Relaxed surfaces of Ca3YPd4 (P4/mmm)

Miller indices refer to the conventional cell with roughly a = 3.5 Å, c = 14.2 Å. A slab's termination, or an adsorbate's site, needn't be the most stable one. Unless it was free, the lattice is the bulk crystal's, which may come from another functional.

A (001) slab (3 Ca, 4 Pd and 1 Y atoms), relaxed in RPBE with the first 5 atoms held:
8
Lattice="3.5788 0 0 0 3.5788 0 0 0 27.7581" pbc="T T F"
Ca 0 0 6.48
Pd 1.789 1.789 8.076
Ca 0 0 10.001
Pd 1.789 1.789 11.817
Ca 0 0 13.602
Pd 1.789 1.789 15.55
Y 0 0 17.258
Pd 1.789 1.789 18.714

A (001) slab with H added as an adsorbate (6 Ca, 1 H, 8 Pd and 2 Y atoms), relaxed in RPBE with the first 12 atoms held:
17
Lattice="3.5788 3.5788 0 -3.5788 3.5788 0 0 0 27.7581" pbc="T T F"
Pd -1.789 1.789 6.518
Pd 1.789 1.789 6.518
Y 0 0 7.975
Y 0 3.579 7.975
Pd -1.789 1.789 9.662
Pd 1.789 1.789 9.662
Ca 0 0 11.656
Ca 0 3.579 11.656
Pd -1.789 1.789 13.441
Pd 1.789 1.789 13.441
Ca 0 0 15.257
Ca 0 3.579 15.257
Pd -1.789 1.789 17.21
Pd 1.789 1.789 17.311
Ca 0 0 18.845
Ca 0 3.579 18.845
H 1.789 1.789 19.21

A (001) slab with H added as an adsorbate (6 Ca, 1 H, 8 Pd and 2 Y atoms), relaxed in RPBE with the first 10 atoms held:
17
Lattice="3.5788 3.5788 0 -3.5788 3.5788 0 0 0 27.7581" pbc="T T F"
Ca 0 0 6.48
Ca 0 3.579 6.48
Pd -1.789 1.789 8.076
Pd 1.789 1.789 8.076
Ca 0 0 10.001
Ca 0 3.579 10.001
Pd -1.789 1.789 11.817
Pd 1.789 1.789 11.817
Ca 0 0 13.602
Ca 0 3.579 13.602
Pd -1.789 1.825 15.562
Pd -1.789 5.332 15.562
Y 0.029 3.579 17.275
Y 3.549 3.579 17.275
Pd -1.789 1.904 18.805
Pd -1.789 5.253 18.805
H 1.789 3.579 18.877

A (001) slab with H added as an adsorbate (6 Ca, 1 H, 8 Pd and 2 Y atoms), relaxed in RPBE with the first 12 atoms held:
17
Lattice="3.5788 3.5788 0 -3.5788 3.5788 0 0 0 27.7581" pbc="T T F"
Pd -1.789 1.789 6.518
Pd 1.789 1.789 6.518
Y 0 0 7.975
Y 0 3.579 7.975
Pd -1.789 1.789 9.662
Pd 1.789 1.789 9.662
Ca 0 0 11.656
Ca 0 3.579 11.656
Pd -1.789 1.789 13.441
Pd 1.789 1.789 13.441
Ca 0 0 15.257
Ca 0 3.579 15.257
Pd -1.673 1.789 17.132
Pd 1.679 1.789 17.135
Ca 0.003 3.709 18.818
Ca 0.003 7.027 18.818
H 0.026 5.368 20.318

A (001) slab with CO added as an adsorbate (1 C, 6 Ca, 1 O, 8 Pd and 2 Y atoms), relaxed in RPBE with the first 12 atoms held:
18
Lattice="3.5788 3.5788 0 -3.5788 3.5788 0 0 0 27.7581" pbc="T T F"
Pd -1.789 1.789 6.518
Pd 1.789 1.789 6.518
Y 0 0 7.975
Y 0 3.579 7.975
Pd -1.789 1.789 9.662
Pd 1.789 1.789 9.662
Ca 0 0 11.656
Ca 0 3.579 11.656
Pd -1.789 1.789 13.441
Pd 1.789 1.789 13.441
Ca 0 0 15.257
Ca 0 3.579 15.257
Pd -1.785 1.789 17.018
Pd 1.748 1.789 17.129
Ca 0.005 3.596 18.814
Ca 0.005 7.14 18.814
C -1.718 5.368 19.321
O 0.77 1.789 20.057

A (001) slab with CO added as an adsorbate (1 C, 6 Ca, 1 O, 8 Pd and 2 Y atoms), relaxed in RPBE with the first 10 atoms held:
18
Lattice="3.5788 3.5788 0 -3.5788 3.5788 0 0 0 27.7581" pbc="T T F"
Ca 0 0 6.48
Ca 0 3.579 6.48
Pd -1.789 1.789 8.076
Pd 1.789 1.789 8.076
Ca 0 0 10.001
Ca 0 3.579 10.001
Pd -1.789 1.789 11.817
Pd 1.789 1.789 11.817
Ca 0 0 13.602
Ca 0 3.579 13.602
Pd 1.792 1.845 15.618
Pd 1.792 5.313 15.618
Y -3.523 3.579 17.235
Y -0.038 3.579 17.237
Pd 1.803 2.088 18.785
Pd 1.803 5.07 18.785
C 1.83 3.579 20.284
O 1.852 3.579 21.453

A (001) slab with CO added as an adsorbate (1 C, 6 Ca, 1 O, 8 Pd and 2 Y atoms), relaxed in RPBE with the first 10 atoms held:
18
Lattice="3.5788 3.5788 0 -3.5788 3.5788 0 0 0 27.7581" pbc="T T F"
Ca 0 0 6.48
Ca 0 3.579 6.48
Pd -1.789 1.789 8.076
Pd 1.789 1.789 8.076
Ca 0 0 10.001
Ca 0 3.579 10.001
Pd -1.789 1.789 11.817
Pd 1.789 1.789 11.817
Ca 0 0 13.602
Ca 0 3.579 13.602
Pd -1.789 1.789 15.555
Pd 1.789 1.789 15.745
Y 0 3.578 17.247
Y 3.578 3.578 17.246
Pd 1.789 5.367 18.709
Pd 1.788 1.788 18.801
C -1.792 5.363 20.762
O -1.79 5.367 21.913
